Relaxed structures: CaSn on amorphous SiO2

The learned potential PET-MAD made the oxide and the electrode by melting and quenching. DFT then relaxed the atoms toward forces of 0.1 eV/Å.

A periodic stack of oxide and electrode (Ca17O68Si34Sn17), relaxed in r2SCAN:
136
Lattice="10.5 0 0 0 10.5 0 0 0 25.863" pbc="T T T"
O 5.174 1.298 0.102
Si 9.563 7.346 0.938
O 8.144 8.129 0.87
O 3.022 0.286 1.149
Si 6.669 8.723 1.1
Si 5.784 1.176 1.592
O 0.03 8.403 1.651
O 6.564 10.258 1.7
O 9.739 5.951 1.787
O 6.47 2.61 2.043
O 6.038 7.642 2.094
O 0.875 0.206 2.329
O 1.798 5.594 2.438
O 4.215 4.225 2.53
Si 2.428 0.606 2.65
O 4.548 1.482 2.712
Si 10.482 9.491 2.815
Si 0.258 5.374 2.949
Si 5.173 3.013 3.019
Si 3.199 5.335 3.227
O 0.122 3.793 3.297
O 3.962 6.764 3.299
O 9.018 10.086 3.251
O 2.057 2 3.466
Si 5.482 7.229 3.515
O 3.011 10.008 3.726
O 0.579 8.802 4.151
Si 0.759 2.639 4.262
O 6.298 6.044 4.283
O 10.409 6.127 4.34
O 5.618 3.173 4.537
O 5.685 8.524 4.484
Si 8.898 0.434 4.643
O 9.94 1.689 4.585
O 2.866 4.846 4.692
O 7.322 0.749 4.919
Si 3.222 10.018 5.325
O 4.464 0.588 5.533
O 1.334 3.1 5.732
Si 0.402 9.172 5.713
Si 6.822 6.045 5.831
O 8.316 6.641 5.844
Si 9.919 6.323 5.868
O 9.485 9.979 5.852
Si 6.058 0.691 5.969
Si 5.39 8.497 6.084
O 3.789 8.702 6.144
O 1.734 10.098 6.06
Si 5.506 3.392 6.15
Si 2.523 4.36 6.255
O 0.217 7.709 6.444
O 6.545 4.604 6.477
O 3.987 3.572 6.581
O 5.955 7.135 6.713
O 6.253 9.738 6.748
O 6.134 2.042 6.833
O 10.199 5.197 6.933
Ca 10.488 3.109 7.816
Ca 1.154 6.326 8.313
Ca 7.789 8.781 8.453
Ca 2.623 10.433 9.492
Sn 9.877 0.306 9.614
Sn 2.656 3.946 9.901
Sn 8.325 6.099 10.08
Sn 8.385 3.004 10.319
Sn 5.36 8.632 10.471
Sn 3.039 7.136 10.765
Ca 5.578 4.719 11.06
Sn 0.082 4.747 11.154
Sn 3.835 2.021 11.598
Ca 10.378 8.224 11.603
Ca 6.808 0.648 11.846
Ca 0.611 1.798 12.161
Ca 3.298 9.5 12.863
Ca 6.904 7.466 13.192
Ca 2.468 5.142 13.26
Ca 8.523 3.89 13.532
Sn 8.839 10.046 14.225
Sn 5.625 4.771 14.432
Sn 1.318 7.783 14.613
Sn 1.073 0.234 14.877
Ca 3.721 2.204 14.937
Sn 5.353 9.946 14.991
Sn 6.982 1.689 15.274
Sn 9.763 6.122 15.337
Sn 0.63 3.392 15.369
Sn 4.547 7.056 15.61
Ca 7.55 8.169 16.656
Ca 2.917 9.354 16.964
Ca 2.089 5.601 17.078
Ca 9.472 0.808 17.207
O 8.248 9.684 18.32
Si 0.463 8.78 18.565
O 7.269 7.453 19.14
O 0.447 10.483 19.056
O 2.126 8.508 19.186
O 2.97 6.018 19.606
Si 8.334 8.709 19.575
O 9.884 8.192 19.745
O 5.514 5.42 19.768
O 4.688 7.938 19.839
Si 6.006 6.962 20.042
Si 3.097 7.61 20.083
O 1.234 2.124 20.244
O 3.473 3.556 20.293
Si 4.061 5.054 20.406
Si 0.724 0.603 20.511
O 7.788 9.2 21.039
Si 2.14 3.119 21.134
O 1.722 10.26 21.534
O 9.981 0.467 21.606
O 1.294 4.446 21.568
O 6.458 7.069 21.598
O 2.753 7.643 21.669
O 4.139 5.495 21.972
Si 7.164 8.364 22.28
O 2.568 2.367 22.498
Si 0.525 10.246 22.688
Si 3.36 6.656 22.818
O 10.235 6.035 22.995
Si 0.975 4.987 23.084
O 6.048 9.241 23.074
O 8.286 7.83 23.318
O 0.19 8.782 23.278
O 2.209 5.885 23.647
Si 9.813 7.456 23.694
O 0.813 0.855 23.849
Si 1.714 2.221 23.876
O 4.237 7.51 23.857
O 0.853 3.62 24
Si 4.981 8.896 24.254
O 3.872 10.065 24.528
O 2.787 1.998 25.054
O 9.997 7.143 25.265
Si 3.675 0.769 25.617
O 5.827 8.678 25.601
